Relaxed structures from a DFT study of gaseous MnI; name: manganese monoiodide

They can include metastable forms and fragments. An ion may have rearranged or come apart. Learned potentials proposed many of the starting structures.

The neutral form of MnI (1 I and 1 Mn atoms, septet), relaxed in ωB97X-D3(BJ):
2
pbc="F F F"
Mn 0.743 1.044 0.119
I -0.743 -1.044 -0.119

The cation of MnI (1 I and 1 Mn atoms, charge +1, sextet), relaxed in ωB97X-D3(BJ):
2
pbc="F F F"
Mn 0.725 0.963 0.078
I -0.725 -0.963 -0.078

The anion of MnI (1 I and 1 Mn atoms, charge -1, sextet), relaxed in ωB97X-D3(BJ):
2
pbc="F F F"
Mn 0.864 1.148 0.093
I -0.864 -1.148 -0.093
